Relaxed structures: amorphous Zr43Al31Bi26 oxide

A learned potential made each cell by melting and quenching, and DFT then relaxed it at 0 K.

A cell of the glass, with its volume free (Al11Bi9O62Zr16), relaxed in r2SCAN+rVV10:
98
Lattice="10.7645 0 0 0 10.7645 0 0 0 10.7645" pbc="T T T"
O 1.176 3.691 0.4
Al 2.307 7.889 0.59
O 7.427 2.1 0.65
Zr 5.331 8.493 0.706
O 6.565 6.867 0.785
O 7.462 9.409 0.838
O 1.631 9.646 0.921
Bi 3.511 3.706 0.963
Bi 7.079 4.061 1.163
Al 10.738 10.211 1.236
O 3.965 0.282 1.334
O 0.801 7.201 1.399
O 3.744 7.207 1.527
Bi 8.482 7.776 1.735
Zr 6.206 0.748 1.774
O 10.665 1.082 1.989
O 5.38 2.749 2.139
O 10.457 4.943 2.27
O 2.343 2.434 2.412
O 5.558 9.361 2.486
Zr 0.407 3.057 2.568
O 9.68 9.612 2.562
Al 0.564 6.372 2.899
Bi 2.912 0.423 3.109
O 7.628 0.721 3.136
Al 3.857 6.616 3.219
Al 9.375 0.676 3.264
O 4.169 4.578 3.57
O 2.143 6.025 3.58
O 7.599 8.077 3.588
O 4.929 0.796 3.654
O 9.523 2.441 3.792
O 10.294 7.312 3.932
O 3.595 8.334 3.976
O 5.467 6.687 4.052
Zr 5.226 2.779 4.302
O 0.969 3.686 4.525
Zr 5.657 8.777 4.471
O 7.021 3.815 4.717
Zr 9.075 8.83 4.766
O 10.038 10.713 4.84
O 3.295 2.37 5.008
Al 8.482 2.922 5.143
Zr 2.816 4.521 5.068
Bi 2.05 8.261 5.434
O 7.339 9.784 5.42
Zr 6.343 5.771 5.744
O 8.214 6.488 5.759
O 1.937 10.448 5.787
O 5.539 1.465 6.019
Bi 10.228 6.056 6.015
O 2.784 6.242 6.098
O 4.51 9.745 6.065
Al 0.465 3.262 6.18
O 4.74 4.346 6.175
Al 0.301 0.222 6.268
O 9.56 3.812 6.262
Al 6.935 0.432 6.376
Zr 3.577 0.878 6.439
O 8.163 1.697 6.384
O 5.784 7.607 6.427
O 10.178 8.284 6.443
O 0.979 1.749 6.767
O 1.589 4.226 7.141
O 2.6 8.249 7.613
O 3.496 2.424 7.754
O 6.697 5.096 7.78
O 10.322 10.497 7.767
Zr 4.666 8.547 7.854
O 6.562 10.453 7.952
O 0.164 6.221 8.128
Zr 2.427 6.108 8.161
Zr 4.87 4.01 8.305
Bi 8.3 2.948 8.423
O 4.472 6.429 8.448
O 4.006 10.742 8.46
Bi 10.693 8.412 8.609
O 6.044 2.409 8.657
Al 5.542 0.784 8.942
Zr 1.804 2.767 8.908
O 10.465 2.604 8.989
Al 10.287 0.773 9.239
O 8.481 0.943 9.19
O 8.611 7.945 9.202
O 3.021 4.446 9.28
O 6.115 8.3 9.412
Zr 6.871 6.292 9.481
O 1.318 0.782 9.577
Zr 7.783 9.815 9.644
O 1.814 6.865 9.971
O 8.36 5.088 10.24
O 3.434 2.107 10.307
O 5.682 4.618 10.282
O 3.612 8.794 10.298
Zr 3.005 0.024 10.367
O 9.917 10.142 10.443
O 5.835 10.754 10.482
Bi 0.036 5.521 10.7

A cell of the glass, with its volume free (Al11Bi9O62Zr16), relaxed in r2SCAN+rVV10:
98
Lattice="10.7788 0 0 0 10.7788 0 0 0 10.7788" pbc="T T T"
O 4.016 2.709 0.072
O 9.873 4.837 0.128
Al 10.13 3.042 0.244
Bi 8.523 0.165 0.314
O 0.643 7.452 0.353
O 8.358 7.201 0.564
O 1.09 3.428 0.72
Al 3.988 8.42 0.753
O 4.292 10.136 0.785
O 6.537 1.261 1.045
Al 4.512 4.043 1.097
Bi 7.331 3.308 1.321
O 10.269 9.696 1.326
Zr 10.124 6.308 1.395
O 5.325 7.517 1.373
O 3.256 5.125 1.606
O 2.34 1.389 1.737
O 9.411 2.235 1.782
O 2.877 7.958 2.013
O 7.683 9.56 1.956
Zr 7.137 7.321 2.19
Bi 1.722 10.128 2.159
O 5.365 3.395 2.435
O 8.568 5.766 2.643
Bi 1.847 3.661 2.736
O 0.715 5.545 2.803
Bi 6.015 0.234 3.099
Zr 3.979 6.599 3.06
O 5.931 5.931 3.231
O 10.426 7.865 3.24
Zr 9.336 9.551 3.298
O 0.089 0.418 3.514
Al 9.659 1.802 3.589
O 8.183 0.662 3.808
O 10.307 3.45 3.922
Al 8.99 4.691 3.911
O 7.767 8.194 4.005
O 7.631 3.642 4.082
O 3.661 4.761 4.222
O 4.682 8.377 4.319
O 2.06 9.626 4.332
O 5.097 1.904 4.414
Zr 5.655 4.001 4.377
Zr 0.553 6.715 4.577
O 2.635 6.955 4.79
O 9.799 5.536 5.232
Al 3.2 8.621 5.39
O 6.307 10.305 5.399
Zr 1.058 0.174 5.537
O 9.864 1.663 5.525
O 9.819 9.777 5.473
Bi 6.394 8.077 5.658
O 2.251 1.751 5.817
O 5.526 5.558 5.799
Zr 8.184 0.363 6.069
Zr 10.403 3.65 6.168
O 1.588 4.569 6.34
Zr 3.626 5.585 6.253
O 0.569 7.702 6.275
Bi 4.755 1.192 6.363
O 6.888 1.932 6.446
O 2.784 9.954 6.564
O 4.066 3.43 6.861
O 3.939 7.661 6.876
Al 2.247 3.034 7.158
O 7.992 9.398 7.241
Zr 10.106 8.692 7.4
O 9.022 4.026 7.487
O 0.563 2.503 7.565
O 0.53 10.553 7.634
O 8.855 1.056 7.962
Zr 7.603 2.748 8.209
O 6.439 4.41 8.195
O 8.906 7.277 8.283
Al 10.534 1.198 8.376
O 3.941 5.773 8.474
Al 4.661 7.55 8.57
Zr 2.589 9.714 8.594
O 4.648 9.466 8.71
O 0.997 8.216 8.789
O 5.757 1.959 8.912
O 2.561 3.352 8.912
O 6.408 7.452 8.907
Al 7.748 8.733 8.904
Zr 4.628 3.775 9.028
O 3.288 0.771 9.101
Bi 7.808 5.756 9.391
O 9.472 9.4 9.516
Bi 1.779 6.32 9.622
O 3.379 7.803 9.94
O 6.933 10.021 9.855
Zr 5.201 0.297 10.036
O 0.024 1.665 10.039
O 8.406 2.8 10.153
O 1.515 10.232 10.381
Al 0.166 9.048 10.466
Zr 2.124 1.817 10.558
O 5.707 4.631 10.726

A cell of the glass, with its volume free (Al12Bi10O65Zr16), relaxed in r2SCAN+rVV10:
103
Lattice="11.1548 0 0 0 11.1548 0 0 0 11.1548" pbc="T T T"
O 11.029 3.671 0.194
Bi 0.035 9.21 0.19
O 2.043 8.443 0.272
O 5.719 4.596 0.353
Al 7.336 1.254 0.677
O 5.615 1.739 0.688
O 6.124 9.183 0.795
Al 1.466 2.997 0.954
Zr 1.721 6.369 0.988
Zr 4.009 8.813 1.04
O 3.31 2.751 1.143
O 3.89 6.648 1.093
O 10.976 7.061 1.067
Al 4.972 3.324 1.324
Zr 9.621 2.904 1.551
O 7.93 4.245 1.579
Bi 8.931 6.58 1.731
O 1.657 4.608 1.899
O 0.381 2.051 2.088
O 8.258 1.421 2.18
Al 6.584 9.186 2.508
O 8.222 8.625 2.596
O 3.123 10.028 2.597
O 0.245 9.288 2.757
O 10.092 4.329 2.892
O 5.125 8.292 2.935
O 5.504 3.664 2.955
O 2.126 7.36 2.958
Al 7.18 4.184 3.196
O 6.279 10.789 3.22
Bi 4.289 0.598 3.274
Al 0.742 1.897 3.749
Bi 3.993 6.729 3.745
O 7.43 5.831 3.775
O 10.094 6.897 3.843
Zr 9.75 9.017 3.938
Bi 0.446 5.282 4.027
Zr 1.757 9.378 4.053
O 2.343 2.484 4.317
O 7.869 2.934 4.284
O 9.216 10.921 4.259
O 1.109 0.293 4.359
Zr 7.512 0.895 4.459
O 10.728 2.267 5.017
O 5.474 1.664 5.074
Bi 4.363 3.562 5.168
O 3.471 11.055 5.223
O 3.103 8.069 5.262
Zr 8.612 6.338 5.351
O 8.385 8.346 5.401
O 0.072 9.375 5.403
Al 2.278 1.191 5.618
O 10.175 5.005 5.682
Zr 10.551 0.187 5.925
Zr 9.098 3.266 5.991
O 2.671 5.44 6.145
O 6.53 10.755 6.072
O 8.628 1.243 6.2
O 7.568 4.695 6.185
O 3.36 2.242 6.677
Al 3.241 7.05 6.726
Zr 4.823 0.379 6.907
O 1.157 0.763 6.865
O 4.985 6.738 7.073
Bi 6.663 8.801 7.05
O 5.149 3.98 7.227
O 8.222 6.742 7.449
Zr 6.505 5.52 7.744
O 4.543 9.674 7.674
O 10.239 11.034 7.891
O 9.121 3.104 8.008
Bi 2.656 4.038 8.019
O 2.272 7.653 8.115
O 5.91 1.296 8.324
O 0.851 3.021 8.432
Al 5.541 2.935 8.596
O 10.801 5.675 8.582
O 3.174 0.476 8.747
Bi 8.536 0.934 8.809
Zr 0.812 0.85 8.911
O 7.708 9.125 8.931
Al 0.929 6.836 9.015
O 6.758 4.001 9.181
Zr 3.141 9.535 9.222
Zr 10.375 3.838 9.422
Zr 8.951 7.043 9.355
O 4.087 3.051 9.549
O 6.673 6.585 9.533
O 10.832 7.965 9.578
O 1.218 10.155 9.612
O 10.323 1.568 9.868
O 1.867 5.852 10.18
Bi 4.607 6.078 10.234
O 4.406 8.226 10.164
O 8.85 5.24 10.38
Zr 3.668 1.349 10.632
Al 7.381 9.335 10.685
O 1.714 1.706 10.757
O 8.18 2.588 10.938
Al 7.397 4.233 10.881
O 7.788 11.027 10.878
O 3.815 10.522 11.028
O 8.591 8.086 11.107
